Relaxed structures: amorphous Si62B21Zr17 oxide

A learned potential made each cell by melting and quenching, and DFT then relaxed it at 0 K.

A cell of the glass, with its volume free (B8O68Si22Zr6), relaxed in r2SCAN+rVV10:
104
Lattice="11.3674 0 0 0 11.3674 0 0 0 11.3674" pbc="T T T"
O 8.67 10.046 0.071
Si 1.364 10.413 0.215
O 7.894 5.571 0.512
B 4.023 5.78 0.486
O 4.66 6.936 0.689
O 11.213 10.497 0.722
O 4.379 4.522 0.942
O 0.686 4.649 0.902
O 6.255 9.058 1.296
Si 9.754 10.149 1.267
O 2.416 10.208 1.422
B 11.242 5.534 1.566
O 0.304 6.821 1.835
O 10.008 5.163 1.993
Si 8.399 5.305 2.032
O 9.778 8.715 2.046
O 9.329 0.005 2.216
O 7.877 3.874 2.47
Si 4.45 3.959 2.475
O 4.693 10.768 2.592
Si 5.879 9.671 2.732
Si 3.099 10.873 2.733
O 2.658 1.034 2.837
Si 10.926 7.878 2.832
O 5.562 2.849 2.864
O 2.992 3.363 2.852
O 7.884 6.467 3.08
O 4.749 5.285 3.34
O 7.136 10.433 3.339
B 2.447 2.237 3.415
O 0.594 8.955 3.419
Si 8.346 0.096 3.485
Si 7.056 2.988 3.529
O 7.764 1.558 3.639
O 5.44 8.481 3.74
O 2.496 7.592 3.794
B 1.907 8.816 3.761
O 2.63 9.965 4
O 10.193 7.12 4.088
Zr 4.308 6.968 4.151
Si 8.577 7.024 4.442
O 1.669 2.351 4.535
O 0.517 4.8 4.572
O 9.175 10.937 4.777
O 7.137 3.67 4.963
O 8.111 8.466 4.99
Si 1.472 3.758 5.334
O 8.633 5.955 5.652
O 2.933 4.267 5.798
Si 8.693 9.772 5.778
Zr 10.676 5.622 6.025
O 4.443 6.318 6.04
O 0.712 7.154 6.084
O 9.522 3.736 6.612
O 9.986 9.302 6.637
O 0.66 3.632 6.749
O 7.569 10.413 6.741
O 5.361 3.837 6.839
Si 4.098 4.792 6.777
Zr 7.36 4.162 6.852
B 1.222 7.658 7.176
O 5.447 9.001 7.414
O 10.73 1.427 7.465
Si 10.685 3.056 7.514
O 6.564 6.198 7.51
O 2.505 7.637 7.665
Si 6.43 10.182 7.855
O 0.555 10.789 7.853
B 0.47 0.784 7.95
O 10.6 5.796 7.993
Zr 4.678 7.254 7.966
Si 10.855 9.581 7.961
O 5.592 0.142 8.22
O 7.553 2.656 8.196
O 0.413 8.25 8.223
O 3.788 5.381 8.258
O 1.48 1.513 8.511
B 6.92 6.248 8.823
O 10.777 3.625 9.017
B 10.814 5.08 9.203
O 7.689 5.216 9.235
O 9.904 9.796 9.22
O 7.252 9.79 9.272
O 6.294 7.193 9.585
O 8.668 0.711 9.66
O 3.809 1.415 9.724
Si 7.693 2.043 9.677
O 0.89 5.497 9.723
Zr 1.948 7.457 9.715
O 3.847 7.971 9.745
Si 5.136 0.502 9.762
Si 2.242 1.636 9.934
Si 8.613 10.486 9.893
O 6.312 1.471 10.342
O 9.981 5.407 10.348
O 2.026 3.124 10.576
Si 8.52 4.794 10.585
O 4.913 10.47 10.561
O 8.312 3.188 10.676
O 1.461 9.065 10.681
O 1.652 0.459 10.866
Si 1.594 4.622 10.935
Zr 5.471 8.547 10.961
O 2.797 5.787 11.111

A cell of the glass, with its volume free (B6O63Si21Zr6), relaxed in r2SCAN+rVV10:
96
Lattice="11.0993 0 0 0 11.0993 0 0 0 11.0993" pbc="T T T"
O 2.371 2.03 0.004
O 8.568 4.829 0.26
O 5.659 9.019 0.311
O 3.402 10.381 0.324
O 5.114 1.633 0.374
Zr 6.719 5.424 0.663
O 10.928 5.077 0.881
B 5.769 7.813 0.949
O 4.694 6.909 0.993
Si 1.932 10.214 1.008
B 9.591 4.966 1.15
B 8.617 10.565 1.158
O 5.553 4.046 1.426
O 6.962 7.287 1.352
Si 2.171 1.938 1.609
Si 5.073 2.521 1.721
O 1.78 8.73 1.652
O 9.632 9.824 1.749
O 7.771 0.216 1.944
O 1.845 0.367 2.03
O 0.969 2.823 2.232
O 3.553 2.467 2.295
O 9.242 5.086 2.493
O 11.09 6.894 2.725
O 6.044 1.901 2.823
Si 0.973 8.141 2.941
B 9.98 9.895 3.077
Si 6.88 0.588 3.214
Si 10.331 5.718 3.544
O 0.091 9.369 3.498
O 5.904 10.434 3.609
Si 0.655 3.006 3.828
O 9.256 10.495 4.024
O 0.256 4.583 4.093
O 2.026 7.637 4.053
O 10.538 2.083 4.303
O 7.561 1.181 4.61
O 2.022 2.533 4.587
O 4.068 0.661 4.808
O 9.474 6.395 4.761
Si 4.906 10.386 4.901
O 4.564 3.193 5.047
O 3.794 9.224 4.955
Si 3.408 2.054 5.262
Si 2.53 8.345 5.41
Zr 10.031 0.533 5.497
B 4.386 4.339 5.75
O 8.04 3.573 5.764
O 7.898 8.327 5.913
Si 7.543 2.02 5.97
O 3.087 4.669 6.072
Si 8.997 7.161 6.097
O 1.288 9.108 6.096
O 5.404 5.104 6.225
O 5.889 10.122 6.169
O 0.722 0.807 6.402
O 2.978 7.246 6.493
O 9.977 10.058 6.768
O 8.709 1.314 6.877
O 3.126 1.834 6.867
O 6.228 2.026 6.907
O 10.324 7.553 6.947
Si 6.831 9.057 6.947
O 8.124 6.018 6.983
Si 8.438 4.41 7.082
Si 2.716 5.812 7.144
Si 0.009 8.995 7.094
Si 1.648 1.521 7.453
O 9.966 4.216 7.469
O 1.206 5.538 7.626
O 5.961 7.826 7.58
Zr 5.899 5.938 7.936
O 1.087 2.922 8.023
O 7.23 4.086 8.208
Si 0.313 4.305 8.2
O 7.577 9.789 8.152
Si 6.375 2.611 8.43
O 3.786 5.762 8.396
O 0.58 9.277 8.596
O 1.963 0.527 8.773
O 4.902 2.855 9.003
Zr 8.528 0.156 9.051
O 10.486 0.534 9.127
O 7.34 1.728 9.333
Si 0.67 10.716 9.364
O 4.795 10.679 9.402
O 0.014 4.573 9.742
O 3.627 8.227 9.899
Zr 3.918 1.333 9.975
O 5.761 5.763 10.002
Zr 3.654 6.357 10.451
Si 4.433 9.529 10.463
B 0.605 5.074 10.861
O 1.887 5.567 10.868
O 0.875 10.378 10.913
O 8.506 10.597 10.91

A cell of the glass, with its volume free (B8O66Si21Zr6), relaxed in r2SCAN+rVV10:
101
Lattice="11.3639 0 0 0 11.3639 0 0 0 11.3639" pbc="T T T"
Si 2.215 0.438 0.016
O 0.871 10.931 0.31
O 10.737 2.042 0.369
O 8.288 8.595 0.429
Zr 7.586 0.643 0.935
Si 3.352 4.673 0.947
Si 9.77 8.322 1.067
O 3.263 0.019 1.184
O 3.917 6.181 1.153
O 6.442 6.847 1.183
O 10.558 9.681 1.413
B 0.106 10.725 1.425
O 8.328 2.542 1.497
O 4.397 3.647 1.627
O 4.572 8.741 1.64
O 5.787 1.402 1.719
O 1.964 4.525 1.751
Si 4.999 7.179 1.842
Zr 4.91 10.651 1.843
Zr 10.325 1.998 2.381
O 6.983 10.426 2.41
O 0.177 0.226 2.481
Si 5.395 2.781 2.501
O 9.466 7.531 2.459
O 8.852 0.336 2.55
B 7.968 3.229 2.673
O 6.702 3.686 2.82
B 8.223 10.56 3.017
O 1.991 2.126 3.143
Si 1.649 3.719 3.108
O 0.024 3.699 3.224
O 5.217 7.009 3.435
O 8.934 3.27 3.614
O 4.832 2.304 3.926
O 8.773 9.671 3.858
Si 9.281 8.13 3.963
O 4.296 11.071 4.042
O 2.537 4.403 4.3
O 10.595 1.473 4.418
Zr 1.178 0.965 4.535
B 3.304 10.061 4.511
O 2.039 10.455 4.631
O 10.718 8.059 4.67
O 3.801 8.83 4.703
Si 4.439 1.141 4.946
O 1.542 6.735 4.896
O 8.263 7.324 4.94
Si 4.781 7.554 4.893
Zr 10.375 3.408 5.275
O 10.659 5.403 5.408
Si 2.59 5.614 5.391
Si 0.034 6.83 5.475
O 3.003 1.477 5.601
O 4.027 6.307 5.563
O 5.981 7.994 5.874
O 0.805 2.605 5.97
O 5.555 0.938 6.102
Si 7.521 7.795 6.314
O 9.25 3.009 6.841
O 2.217 4.962 6.817
O 8.176 9.183 6.845
O 0.098 7.289 7.026
Zr 2.539 3.054 7.093
O 4.583 3.161 7.088
Si 5.523 1.905 7.449
O 1.786 8.921 7.437
B 1.747 10.271 7.429
O 2.942 10.946 7.424
O 0.566 10.986 7.403
O 7.672 6.777 7.559
B 0.852 8.019 7.866
O 9.625 11.065 7.928
O 7.028 2.105 7.972
Si 8.377 2.981 8.189
B 10.917 0.029 8.254
Si 8.67 9.807 8.258
O 4.724 1.12 8.642
O 7.854 4.451 8.576
Si 8.273 5.96 8.826
Si 3.797 11.176 8.774
O 2.219 2.834 9.025
O 9.878 6.18 9.015
O 4.775 9.938 9.044
O 7.371 10.281 9.091
O 0.62 7.895 9.21
O 9.504 8.749 9.165
O 11.173 0.758 9.375
O 9.253 2.51 9.462
Si 10.476 7.538 9.68
Si 6.083 9.885 9.968
O 2.738 11.249 9.964
B 2.485 3.031 10.343
O 7.693 6.393 10.277
Si 10.066 1.458 10.384
O 6.083 8.36 10.448
O 3.071 4.218 10.776
O 8.934 0.394 10.913
O 2.201 2.058 11.289
O 10.527 7.445 11.302
Si 7.163 7.52 11.28
O 6.01 10.852 11.31

A cell of the glass, with its volume free (B8O66Si21Zr6), relaxed in r2SCAN+rVV10:
101
Lattice="11.4129 0 0 0 11.4129 0 0 0 11.4129" pbc="T T T"
O 5.653 2.906 0.054
O 6.959 9.453 0.145
O 1.071 4.901 0.305
O 10.047 5.812 0.299
O 2.398 7.151 0.421
Si 2.514 5.553 0.6
O 10.677 1.261 0.887
O 8.748 3.02 0.967
O 7.975 7.166 1.082
O 0.314 8.795 1.147
Si 7.15 8.507 1.428
Zr 4.458 3.407 1.526
Si 9.215 6.282 1.599
O 5.689 7.998 1.936
O 3.451 1.782 2.024
B 9.298 3.7 2.038
O 3.038 5.072 2.081
O 8.812 4.933 2.399
Si 10.893 1.621 2.468
O 10.427 3.191 2.642
O 10.072 7.248 2.58
Si 11.369 8.182 2.609
O 7.859 9.345 2.639
O 5.942 3.394 2.813
O 1.008 1.4 2.873
Si 2.533 0.89 3.048
O 1.311 7.362 2.989
O 2.611 10.678 3.046
O 9.917 0.75 3.418
O 3.627 7.879 3.549
Si 5.199 8.081 3.473
O 0.088 9.312 3.765
Zr 2.356 5.868 3.993
O 5.711 9.522 4.089
Si 6.397 2.756 4.231
Zr 2.054 9.12 4.161
Si 7.355 9.673 4.161
O 7.919 2.228 4.319
O 5.92 6.907 4.365
O 5.344 1.505 4.499
O 0.567 5.244 4.517
Si 8.875 0.938 4.636
O 2.964 1.27 4.582
O 3.624 4.414 4.571
O 7.889 11.075 4.687
B 4.13 1.668 5.103
O 7.808 8.526 5.216
O 6.089 3.847 5.406
O 10.468 3.41 5.608
O 2.317 7.15 5.562
Si 6.987 7.157 5.563
O 8.094 5.99 5.685
Si 4.53 4.037 5.843
Si 11.269 4.791 5.875
O 9.697 1.044 6.047
O 2.176 9.648 6.173
O 4.068 2.465 6.277
O 10.22 5.748 6.641
Si 10.305 2.346 6.81
B 8.89 5.942 6.811
O 1.073 4.481 6.95
O 6.216 7.277 6.994
O 4.282 5.003 7.053
B 2.446 10.479 7.235
O 2.426 0.373 7.264
Zr 2.22 7.726 7.426
O 0.348 2.28 7.574
B 1.259 3.331 7.685
O 5.218 0.3 7.858
O 9.258 2.883 7.927
O 0.377 7.459 7.927
O 7.42 1.119 8.018
O 8.333 6.173 8.059
B 6.471 0.18 8.342
Zr 3.684 1.519 8.354
Si 6.834 6.748 8.43
O 2.769 9.66 8.38
O 2.387 3.241 8.477
Si 8.249 2.138 8.941
O 2.957 6.655 8.871
Zr 4.014 4.98 9.025
O 4.927 2.982 9.232
O 5.85 5.717 9.176
B 0.194 6.954 9.186
O 6.877 10.627 9.219
O 11.312 5.636 9.417
O 6.97 8.031 9.395
O 7.246 3.156 9.691
O 3.386 0.324 9.939
Si 3.329 10.138 9.917
O 4.734 9.366 10.106
Si 6.362 9.36 10.057
O 9.07 1.424 10.164
B 5.97 3.013 10.157
O 0.381 7.809 10.234
O 10.66 3.413 10.655
Si 11.107 4.941 10.871
O 2.235 9.584 10.951
O 3.648 4.763 11.147
Si 9.778 2.239 11.361
Si 1.344 8.326 11.408
